Relaxed surfaces of Cd3STe2 (P3m1)

Miller indices refer to the conventional cell with roughly a = 4.5 Å, c = 11.0 Å. A slab's termination, or an adsorbate's site, needn't be the most stable one. Unless it was free, the lattice is the bulk crystal's, which may come from another functional.

A (11-20) slab (15 Cd, 5 S and 10 Te atoms), relaxed in r2SCAN:
30
Lattice="7.7536 0 0 0 10.9844 0 0 0 23.3331" pbc="T T F"
Te 6.398 5.971 6.829
Te 1.227 9.971 6.78
S 3.972 2.496 7.493
Cd 0.951 7.316 7.563
Cd 3.59 0.065 7.682
Cd 6.227 3.458 7.991
Cd 5.291 6.902 9.242
Cd 0.165 10.836 9.246
Te 2.612 6.02 9.377
Te 5.316 9.742 9.396
Cd 2.649 3.171 9.542
S 0.132 2.405 9.576
S 3.986 2.417 11.667
Cd 6.525 3.101 11.667
Te 6.484 5.962 11.667
Cd 1.355 7.058 11.667
Te 1.364 9.889 11.667
Cd 4.029 10.829 11.667
S 0.132 2.405 13.757
Cd 2.649 3.171 13.792
Te 5.316 9.742 13.937
Te 2.612 6.02 13.956
Cd 5.291 6.902 14.091
Cd 0.165 10.836 14.087
Cd 6.227 3.458 15.342
Cd 3.59 0.065 15.651
S 3.972 2.496 15.84
Cd 0.951 7.316 15.77
Te 6.398 5.971 16.504
Te 1.227 9.971 16.553

A (01-14) slab (15 Cd, 5 S and 10 Te atoms), relaxed in r2SCAN with the first 6 atoms held:
30
Lattice="4.4765 0 0 0 19.0034 0 0 0 23.7268" pbc="T T F"
Cd 0 6.31 11.672
Te 2.238 4.637 11.799
S 2.238 10.943 11.838
Cd 0 18.847 11.858
Te 2.238 17.176 11.982
Cd 0 12.373 12.055
Te 2.238 16.909 6.993
Te 2.238 10.461 7.159
S 2.238 5.013 7.577
Cd 0 18.311 7.755
Cd 0 11.865 7.919
Cd 0 6.03 8.155
Cd 2.238 3.196 9.327
Te 0 1.462 9.489
Cd 2.238 15.692 9.53
Te 0 13.965 9.714
S 0 7.979 9.767
Cd 2.238 9.353 9.758
Te 0 7.93 14.001
S 0 14.034 14.021
Cd 2.238 9.642 14.073
Te 0 1.378 14.234
Cd 2.238 15.372 14.206
Cd 2.238 3.135 14.285
Cd 0 17.978 15.706
Cd 0 12.286 15.798
Cd 0 5.898 15.864
S 2.238 16.902 16.21
Te 2.238 10.937 16.596
Te 2.238 4.545 16.719

A (01-13) slab (15 Cd, 5 S and 10 Te atoms), relaxed in r2SCAN with the first 10 atoms held:
30
Lattice="4.4765 0 0 -2.2383 15.9976 0 0 0 26.8758" pbc="T T F"
Te 0 1.124 11.591
Cd 2.238 2.799 11.7
S 0 7.363 12.514
Cd 2.238 8.748 12.929
Te 0 13.514 13.529
Cd 2.238 15.186 13.641
Te 2.238 3.942 14.253
Cd 0 5.617 14.362
S 2.238 10.181 15.176
Cd 0 11.567 15.591
S 0 2.054 7.587
Te 0 7.661 7.855
Cd 2.238 2.932 8.244
Te 0 14.207 8.562
Cd 2.238 8.929 8.841
Cd 2.238 15.855 8.931
S 2.238 4.737 10.093
Cd 0 6.085 10.177
Cd 0 12.536 10.738
Te 2.238 10.758 10.921
Te 0 0.545 16.188
Cd 2.238 2.281 16.559
Te 0 6.932 16.892
Cd 2.238 8.602 17.192
Cd 2.238 14.132 17.416
S 0 12.934 17.816
Cd 0 4.707 18.514
Te 2.238 3.255 19.199
Cd 0 10.908 19.297
Te 2.238 9.5 19.916

A (10-10) slab (24 Cd, 8 S and 16 Te atoms), relaxed in r2SCAN with the first 20 atoms held:
48
Lattice="8.9531 0 0 0 10.9844 0 0 0 29.8872" pbc="T T F"
Cd 2.238 7.066 12.359
Cd 6.715 7.066 12.359
Te 2.238 9.885 12.359
Te 6.715 9.885 12.359
S 0 2.513 13.651
S 4.477 2.513 13.651
Cd 0 10.955 13.651
Cd 4.477 10.955 13.651
Cd 2.238 3.163 14.944
Cd 6.715 3.163 14.944
Te 2.238 5.999 14.944
Te 6.715 5.999 14.944
Cd 0 7.066 16.236
Cd 4.477 7.066 16.236
Te 0 9.885 16.236
Te 4.477 9.885 16.236
S 2.238 2.513 17.528
S 6.715 2.513 17.528
Cd 2.238 10.955 17.528
Cd 6.715 10.955 17.528
Te 2.238 6.22 6.94
Te 4.507 10.259 8.091
Te 8.922 10.259 8.091
Cd 0.447 7.652 8.622
Cd 4.029 7.652 8.622
Cd 2.238 4.309 8.79
Cd 2.238 10.879 9.631
Cd 6.715 10.955 9.712
S 6.715 2.516 9.93
S 2.238 2.455 10.314
Te 4.481 6.064 10.905
Te 8.948 6.064 10.905
Cd 4.664 3.121 11.188
Cd 8.766 3.121 11.188
Cd 0.018 3.254 18.716
Cd 4.459 3.254 18.716
Te 4.626 6.097 18.875
Te 8.803 6.097 18.875
Cd 2.238 7.184 19.612
Te 6.715 9.719 20.145
Te 2.238 9.909 20.262
Cd 4.596 0.308 20.846
Cd 8.834 0.308 20.846
Cd 6.715 6.886 20.77
S 4.484 2.679 21.169
S 8.945 2.679 21.169
Cd 6.715 3.634 21.897
Te 6.715 5.967 23.267
